Relaxed structures from a DFT study of these cases:
- bulk polar (Pca21) HfO2; stress-free
- bulk cubic perovskite LaNiO3; stress-free
- a shorted capacitor of polar (Pca21) HfO2 (001) between LaO-ended LaNiO3(001) electrodes; 8 cation planes thick, cubic perovskite LaNiO3 strained to fit the film, abrupt single-domain model

They can include metastable forms, forms that only their symmetry keeps from distorting, and reference structures, such as a clean host or a free molecule. Many lattices were held, and may come from another functional. Learned potentials proposed many of the starting structures, and made any amorphous part.

A periodic stack of film and electrode (16 Hf, 8 La, 6 Ni and 52 O atoms), relaxed in r2SCAN+rVV10 with its third lattice vector free:
82
Lattice="0 5.0118 0 -5.2214 0 0 0.4665 -2.4996 35.3678" pbc="T T T"
Hf -2.727 2.649 0.088
O -1.916 0.812 0.5
O -4.503 1.534 0.627
O -1.204 3.527 1.274
O -3.829 3.95 1.272
Hf -2.395 -0.093 2.466
Hf -5.004 2.557 2.471
O -3.232 1.621 3.143
O -0.652 0.872 3.167
O -1.338 3.547 3.752
O -3.942 3.953 3.751
Hf -0.131 -0.11 4.996
Hf -2.735 2.591 4.999
O -1.884 0.877 5.692
O -4.493 1.606 5.678
O -1.187 3.541 6.266
O -3.797 3.949 6.267
Hf -2.395 -0.102 7.518
Hf -5.005 2.579 7.515
O -0.641 0.875 8.211
O -3.254 1.602 8.211
O -1.338 3.54 8.782
O -3.95 3.947 8.783
Hf -0.128 -0.105 10.037
Hf -2.739 2.581 10.037
O -1.881 0.877 10.733
O -4.491 1.6 10.734
O -1.185 3.542 11.301
O -3.795 3.948 11.301
Hf -2.397 -0.103 12.557
Hf -5.007 2.581 12.557
O -0.646 0.88 13.258
O -3.257 1.598 13.258
O -1.342 3.543 13.82
O -3.953 3.947 13.82
Hf -0.134 -0.105 15.078
Hf -2.745 2.584 15.078
O -1.871 0.887 15.797
O -4.482 1.591 15.799
O -3.819 -1.047 16.343
O -1.208 3.526 16.343
Hf -2.351 -0.126 17.622
Hf -4.961 2.607 17.624
O -1.006 1.226 18.469
O -3.616 1.255 18.47
O -3.677 -1.272 18.852
O -1.068 -1.256 18.852
La -4.953 0.063 20.24
La -2.341 2.416 20.238
O -3.63 -1.448 21.827
O -1.022 -1.08 21.825
Ni 0.111 2.507 22.127
Ni -2.501 -0.031 22.156
O -1.384 1.429 22.343
O -3.993 1.053 22.357
O -2.539 -0.16 24.335
La -0.039 0.048 24.272
La -2.653 2.442 24.272
O 0.082 2.667 24.338
O -4.06 0.992 26.119
O -1.462 1.499 26.121
Ni -2.509 -0.012 26.288
Ni 0.103 2.504 26.287
O -0.956 -1.002 26.436
O -3.554 -1.51 26.451
O 0.146 2.36 28.184
La 0.16 -0.043 28.317
La -2.445 2.523 28.332
O -2.432 0.139 28.365
O -1.243 -1.501 30.116
O -3.905 -1.049 30.143
Ni 0.271 2.484 30.326
Ni -2.355 -0.05 30.37
O -0.822 1.034 30.589
O -3.427 1.489 30.631
O -2.314 -0.328 32.228
La 0.426 0.036 32.384
La -2.136 2.326 32.489
O 0.213 -2.013 33.253
O -0.942 0.923 34.149
O -3.495 1.152 34.138
Hf 0.344 2.294 35.218
